Relaxed structures: CaInClBr2

One point defect at a time was put into CaInClBr2: Cl vacancy; Br vacancy. The perfect cell has 30 atoms. Its lattice was held, and the atoms relaxed.

CaInClBr2 (Cmcm), relaxed in r2SCAN+rVV10:
{"group": "Cmcm", "cell": {"a": 4.207, "b": 14.077, "c": 10.253}, "sites": [["Br", "8f", 0, 0.3644, 0.551], ["Ca", "4a", 0, 0, 0], ["Cl", "4c", 0, 0.0652, 0.75], ["In", "4c", 0, 0.272, 0.25]]}

CaInClBr2 (Cmcm), relaxed in rVV10:
{"group": "Cmcm", "cell": {"a": 4.247, "b": 14.154, "c": 10.288}, "sites": [["Br", "8f", 0, 0.3644, 0.5536], ["Ca", "4a", 0, 0, 0], ["Cl", "4c", 0, 0.065, 0.75], ["In", "4c", 0, 0.2698, 0.25]]}

A neutral Cl vacancy in CaInClBr2 (Cmcm), 30-atom cell, spin-polarized, relaxed in r2SCAN+rVV10:
{"group": "Amm2", "cell": {"a": 10.253, "b": 12.621, "c": 14.077}, "sites": [["Br", "4c", 0.1994, 0, 0.969], ["Br", "4c", 0.3017, 0, 0.6989], ["Br", "8f", 0.1964, 0.1622, 0.4644], ["Br", "8f", 0.303, 0.1674, 0.1962], ["Ca", "4c", 0.2543, 0, 0.3296], ["Ca", "8f", 0.2482, 0.1671, 0.8339], ["Cl", "2b", 0.5, 0, 0.3947], ["Cl", "4d", 0, 0.1699, 0.7676], ["Cl", "4e", 0.5, 0.1682, 0.8981], ["In", "2a", 0, 0, 0.6052], ["In", "2b", 0.5, 0, 0.0574], ["In", "4d", 0, 0.1369, 0.1252], ["In", "4e", 0.5, 0.1649, 0.5597]]}

A neutral Cl vacancy in CaInClBr2 (Cmcm), 30-atom cell, spin-polarized, relaxed in rVV10:
{"group": "Amm2", "cell": {"a": 10.288, "b": 12.741, "c": 14.154}, "sites": [["Br", "4c", 0.1972, 0, 0.968], ["Br", "4c", 0.3041, 0, 0.6983], ["Br", "8f", 0.1936, 0.1632, 0.465], ["Br", "8f", 0.3048, 0.1664, 0.1968], ["Ca", "4c", 0.2542, 0, 0.3312], ["Ca", "8f", 0.2483, 0.1672, 0.8335], ["Cl", "2b", 0.5, 0, 0.3965], ["Cl", "4d", 0, 0.1698, 0.7671], ["Cl", "4e", 0.5, 0.1686, 0.8972], ["In", "2a", 0, 0, 0.6029], ["In", "2b", 0.5, 0, 0.0589], ["In", "4d", 0, 0.1401, 0.1216], ["In", "4e", 0.5, 0.166, 0.5627]]}

A neutral Br vacancy in CaInClBr2 (Cmcm), 30-atom cell, spin-polarized, relaxed in r2SCAN+rVV10:
29
Lattice="6.3103 7.0385 0 -6.3103 7.0385 0 0 0 10.2534" pbc="T T T"
Ca -2.067 7.024 0.071
Ca 6.273 7.024 0.071
Br -4.207 8.903 0.563
Br -0.009 8.982 0.576
Br 4.216 8.982 0.576
In 0.06 3.865 2.481
In 2.103 10.727 2.458
In -2.163 10.904 2.481
Cl -2.087 6.058 2.64
Cl 2.103 6.216 2.57
Cl -0.016 13.097 2.64
Br -4.207 8.74 4.63
Br -0.002 8.956 4.612
Br 4.209 8.956 4.612
Ca -2.006 7.025 5.17
Ca 2.103 7.047 5.162
Ca 6.212 7.025 5.17
Br 0.051 5.099 5.66
Br 4.156 5.099 5.66
In -2.459 3.594 7.326
In 0.355 10.633 7.326
Cl 0.084 0.721 7.728
Cl -2.188 7.76 7.728
Cl 2.103 8.076 7.675
In 2.103 3.028 7.752
Br 0.034 5.143 9.767
Br 4.173 5.143 9.767
Br -4.207 5.095 9.902
Ca 2.103 7.104 10.228

A neutral Br vacancy in CaInClBr2 (Cmcm), 30-atom cell, spin-polarized, relaxed in rVV10:
29
Lattice="6.3705 7.0771 0 -6.3705 7.0771 0 0 0 10.2878" pbc="T T T"
Ca -2.091 7.08 0.041
Ca 6.338 7.08 0.041
Br -4.247 8.976 0.577
Br 0.001 9.035 0.56
Br 4.246 9.035 0.56
In 0.03 3.819 2.506
In -2.153 10.896 2.506
Cl -2.104 6.128 2.627
Cl 2.123 6.193 2.569
In 2.123 10.866 2.621
Cl -0.02 13.205 2.627
Br -4.247 8.824 4.614
Br 0.002 8.987 4.595
Br 4.245 8.987 4.595
Ca -2.05 7.058 5.183
Ca 2.124 7.062 5.158
Ca 6.297 7.058 5.183
Br 0.034 5.113 5.691
Br 4.213 5.113 5.691
In -2.362 3.513 7.482
In 0.239 10.59 7.482
Cl 0.023 0.818 7.735
Cl -2.147 7.895 7.735
Cl 2.124 8.049 7.698
In 2.123 3.16 7.763
Br 0.017 5.168 9.744
Br 4.23 5.168 9.744
Br -4.247 5.153 9.878
Ca 2.123 7.125 10.273
